Relaxed structures: Cmcm VB(010) on Pn-3m Cu2O(110)

6 cells of VB(010) on 2 of Cu2O(110), with [100] along [1-10]; the film is strained by −1.1% and −4.3% in the plane and +0.8% along its normal. The learned potential PET-MAD placed the film on the substrate, for up to three pairs of terminations. DFT then relaxed up to 6 Å on each side of the interface, with the rest of the substrate held and the rest of the film rigid, and the same atoms of each slab alone.

The interface (36 B, 64 Cu, 32 O and 36 V atoms), relaxed in r2SCAN+rVV10:
168
Lattice="0 5.996 0 -8.4796 0 0 0 0 48" pbc="T T F"
Cu -6.662 3.002 7.028
Cu -2.422 3.002 7.028
O -6.235 0.005 7.71
O -1.995 0.005 7.71
O -8.43 3.002 7.681
O -4.191 3.002 7.681
Cu -5.117 1.411 7.839
Cu -0.877 1.411 7.839
Cu -5.115 4.595 7.843
Cu -0.875 4.595 7.843
Cu -7.337 0.005 9.157
Cu -3.097 0.005 9.157
Cu -7.556 2.997 9.344
Cu -3.316 2.997 9.344
O -8.429 0.005 10.657
O -4.189 0.005 10.657
Cu -5.24 1.518 10.7
Cu -1 1.518 10.7
O -6.327 3.004 10.723
O -2.087 3.004 10.723
Cu -5.236 4.486 10.695
Cu -0.996 4.486 10.695
Cu -7.42 0 12.179
Cu -3.18 0 12.179
Cu -7.42 2.998 12.179
Cu -3.18 2.998 12.179
O -6.36 0 13.678
O -2.12 0 13.678
Cu -5.3 1.499 13.678
Cu -1.06 1.499 13.678
O -4.24 2.998 13.678
O 0 2.998 13.678
Cu -5.3 4.497 13.678
Cu -1.06 4.497 13.678
Cu -7.42 0 15.177
Cu -3.18 0 15.177
Cu -7.42 2.998 15.177
Cu -3.18 2.998 15.177
O -4.24 0 16.676
O 0 0 16.676
Cu -5.3 1.499 16.676
Cu -1.06 1.499 16.676
O -6.36 2.998 16.676
O -2.12 2.998 16.676
Cu -5.3 4.497 16.676
Cu -1.06 4.497 16.676
Cu -7.42 0 18.175
Cu -3.18 0 18.175
Cu -7.42 2.998 18.175
Cu -3.18 2.998 18.175
O -6.36 0 19.674
O -2.12 0 19.674
Cu -5.3 1.499 19.674
Cu -1.06 1.499 19.674
O -4.24 2.998 19.674
O 0 2.998 19.674
Cu -5.3 4.497 19.674
Cu -1.06 4.497 19.674
Cu -7.42 0 21.173
Cu -3.18 0 21.173
Cu -7.42 2.998 21.173
Cu -3.18 2.998 21.173
O -4.24 0 22.672
O 0 0 22.672
Cu -5.3 1.499 22.672
Cu -1.06 1.499 22.672
O -6.36 2.998 22.672
O -2.12 2.998 22.672
Cu -5.3 4.497 22.672
Cu -1.06 4.497 22.672
Cu -7.42 0 24.171
Cu -3.18 0 24.171
Cu -7.42 2.998 24.171
Cu -3.18 2.998 24.171
Cu -0.864 4.61 25.146
O -2.026 0.018 25.571
O -4.306 3.001 25.639
Cu -5.415 1.53 25.744
Cu -1.097 1.606 25.674
O -8.385 3.029 25.711
Cu -5.396 4.499 25.727
O -6.484 0.03 25.765
Cu -3.143 2.511 27.145
Cu -1.114 3.749 27.25
Cu -2.936 5.842 27.167
Cu -7.112 3.123 27.325
Cu -7.12 5.543 27.574
Cu -1.133 1.785 28.445
Cu -5.274 0.884 28.568
O -4.359 2.746 28.8
O -3.826 5.648 28.761
O -0.994 5.955 28.869
Cu -5.721 4.198 29.048
O -7.056 1.262 29.081
Cu -2.526 3.972 29.121
Cu -8.33 4.163 29.188
V -6.996 2.537 30.555
V -4.142 2.656 30.614
V -4.059 5.741 30.608
V -1.276 5.795 30.624
V -6.943 5.901 30.566
V -1.258 2.705 30.803
B -5.545 4.228 31.293
B -2.696 4.22 31.346
B -5.502 1.205 31.433
B -2.7 1.225 31.409
B -8.334 4.249 31.353
B -8.375 1.216 31.483
B -6.931 4.229 32.306
B -4.122 4.217 32.3
B -6.934 1.226 32.393
B -4.103 1.216 32.394
B -1.301 1.219 32.429
B -1.283 4.246 32.352
V -5.529 2.731 33.034
V -5.528 5.709 33.031
V -8.346 2.745 33.059
V -2.708 2.738 33.054
V -8.336 5.712 33.067
V -2.71 5.709 33.068
V -6.938 1.224 34.711
V -4.115 1.223 34.711
V -1.287 1.226 34.718
V -6.938 4.224 34.703
V -4.117 4.223 34.695
V -1.286 4.225 34.704
B -8.353 2.724 35.393
B -5.527 2.724 35.393
B -2.7 2.724 35.393
B -8.353 5.722 35.393
B -5.527 5.722 35.393
B -2.7 5.722 35.393
B -6.94 2.724 36.399
B -4.113 2.724 36.399
B -1.287 2.724 36.399
B -6.94 5.722 36.399
B -4.113 5.722 36.399
B -1.287 5.722 36.399
V -8.353 1.226 37.081
V -5.526 1.226 37.081
V -2.7 1.226 37.081
V -8.353 4.224 37.081
V -5.526 4.224 37.081
V -2.7 4.224 37.081
V -6.939 2.725 38.714
V -4.113 2.725 38.714
V -1.286 2.725 38.714
V -6.939 5.723 38.714
V -4.113 5.723 38.714
V -1.286 5.723 38.714
B -8.354 1.225 39.42
B -5.528 1.225 39.42
B -2.701 1.225 39.42
B -8.354 4.223 39.42
B -5.528 4.223 39.42
B -2.701 4.223 39.42
B -6.94 1.223 40.418
B -4.114 1.223 40.418
B -1.287 1.223 40.418
B -6.94 4.221 40.418
B -4.114 4.221 40.418
B -1.287 4.221 40.418
V -8.354 2.725 41.038
V -5.528 2.725 41.038
V -2.702 2.725 41.038
V -8.354 5.723 41.038
V -5.528 5.723 41.038
V -2.702 5.723 41.038

The strained slab of Cmcm VB(010) alone (36 B and 36 V atoms), relaxed in r2SCAN+rVV10:
72
Lattice="0 5.996 0 -8.4796 0 0 0 0 24" pbc="T T F"
V -6.952 2.741 6.809
V -4.125 2.741 6.809
V -1.299 2.741 6.809
V -6.952 5.739 6.809
V -4.125 5.739 6.809
V -1.299 5.739 6.809
B -8.365 1.242 7.457
B -5.538 1.242 7.457
B -2.712 1.242 7.457
B -8.365 4.24 7.457
B -5.538 4.24 7.457
B -2.712 4.24 7.457
B -6.952 1.242 8.453
B -4.125 1.242 8.453
B -1.299 1.242 8.453
B -6.952 4.24 8.453
B -4.125 4.24 8.453
B -1.299 4.24 8.453
V -8.365 2.741 9.155
V -5.538 2.741 9.155
V -2.712 2.741 9.155
V -8.365 5.739 9.155
V -5.538 5.739 9.155
V -2.712 5.739 9.155
V -6.952 1.242 10.816
V -4.125 1.242 10.816
V -1.299 1.242 10.816
V -6.952 4.24 10.816
V -4.125 4.24 10.816
V -1.299 4.24 10.816
B -8.365 2.741 11.498
B -5.538 2.741 11.498
B -2.712 2.741 11.498
B -8.365 5.739 11.498
B -5.538 5.739 11.498
B -2.712 5.739 11.498
B -6.952 2.741 12.504
B -4.125 2.741 12.504
B -1.299 2.741 12.504
B -6.952 5.739 12.504
B -4.125 5.739 12.504
B -1.299 5.739 12.504
V -8.365 1.242 13.187
V -5.538 1.242 13.187
V -2.712 1.242 13.187
V -8.365 4.24 13.187
V -5.538 4.24 13.187
V -2.712 4.24 13.187
V -6.951 2.741 14.819
V -4.124 2.741 14.819
V -1.298 2.741 14.819
V -6.951 5.739 14.819
V -4.124 5.739 14.819
V -1.298 5.739 14.819
B -8.366 1.242 15.525
B -5.54 1.242 15.525
B -2.713 1.242 15.525
B -8.366 4.24 15.525
B -5.54 4.24 15.525
B -2.713 4.24 15.525
B -6.952 1.239 16.524
B -4.125 1.239 16.524
B -1.299 1.239 16.524
B -6.952 4.237 16.524
B -4.125 4.237 16.524
B -1.299 4.237 16.524
V -8.366 2.741 17.144
V -5.54 2.741 17.144
V -2.713 2.741 17.144
V -8.366 5.739 17.144
V -5.54 5.739 17.144
V -2.713 5.739 17.144
